Relaxed surfaces of GdSi2 (P6/mmm)

Miller indices refer to the conventional cell with roughly a = 4.1 Å, c = 4.1 Å. A slab's termination, or an adsorbate's site, needn't be the most stable one. Unless it was free, the lattice is the bulk crystal's, which may come from another functional.

A (11-20) slab (8 Gd and 16 Si atoms), relaxed in RPBE:
24
Lattice="7.1246 0 0 0 8.1596 0 0 0 21.5501" pbc="T T F"
Si 2.333 2.04 7.631
Si 4.792 2.04 7.631
Si 2.333 6.12 7.631
Si 4.792 6.12 7.631
Gd 0 0 7.85
Gd 0 4.08 7.85
Gd 3.562 0 9.732
Si 1.221 2.04 9.733
Si 5.904 2.04 9.733
Gd 3.562 4.08 9.732
Si 1.221 6.12 9.733
Si 5.904 6.12 9.733
Gd 0 0 11.818
Si 2.342 2.04 11.817
Si 4.783 2.04 11.817
Gd 0 4.08 11.818
Si 2.342 6.12 11.817
Si 4.783 6.12 11.817
Gd 3.562 0 13.7
Gd 3.562 4.08 13.7
Si 1.229 2.04 13.92
Si 5.895 2.04 13.92
Si 1.229 6.12 13.92
Si 5.895 6.12 13.92

A (11-20) slab with H added as an adsorbate (8 Gd, 1 H and 16 Si atoms), relaxed in RPBE with the first 12 atoms held:
25
Lattice="7.1246 0 0 0 8.1596 0 0 0 21.5501" pbc="T T F"
Si 2.333 2.04 6.381
Si 4.792 2.04 6.381
Si 2.333 6.12 6.381
Si 4.792 6.12 6.381
Gd 0 0 6.6
Gd 0 4.08 6.6
Gd 3.562 0 8.482
Si 1.221 2.04 8.483
Si 5.904 2.04 8.483
Gd 3.562 4.08 8.482
Si 1.221 6.12 8.483
Si 5.904 6.12 8.483
Gd 0.024 8.152 10.535
Si 2.352 2.031 10.564
Si 4.791 2.06 10.572
Gd 7.123 4.083 10.591
Si 2.331 6.102 10.56
Si 4.756 6.17 10.556
Gd 3.581 4.089 12.43
Gd 3.552 8.158 12.458
Si 5.916 1.895 12.676
Si 1.237 2.057 12.673
H 5.86 4.572 12.714
Si 1.286 6.155 12.69
Si 5.917 6.213 12.705

A (11-20) slab with H added as an adsorbate (8 Gd, 1 H and 16 Si atoms), relaxed in RPBE with the first 12 atoms held:
25
Lattice="7.1246 0 0 0 8.1596 0 0 0 21.5501" pbc="T T F"
Si 2.333 2.04 6.381
Si 4.792 2.04 6.381
Si 2.333 6.12 6.381
Si 4.792 6.12 6.381
Gd 0 0 6.6
Gd 0 4.08 6.6
Gd 3.562 0 8.482
Si 1.221 2.04 8.483
Si 5.904 2.04 8.483
Gd 3.562 4.08 8.482
Si 1.221 6.12 8.483
Si 5.904 6.12 8.483
Gd 7.123 0 10.565
Si 2.335 2.029 10.567
Si 4.769 2.062 10.562
Gd 0.012 4.08 10.556
Si 2.335 6.13 10.567
Si 4.769 6.098 10.562
Gd 3.583 0 12.431
Gd 3.544 4.08 12.46
H 5.868 0 12.654
Si 1.248 2.041 12.686
Si 5.905 2.032 12.686
Si 1.248 6.118 12.686
Si 5.905 6.127 12.686
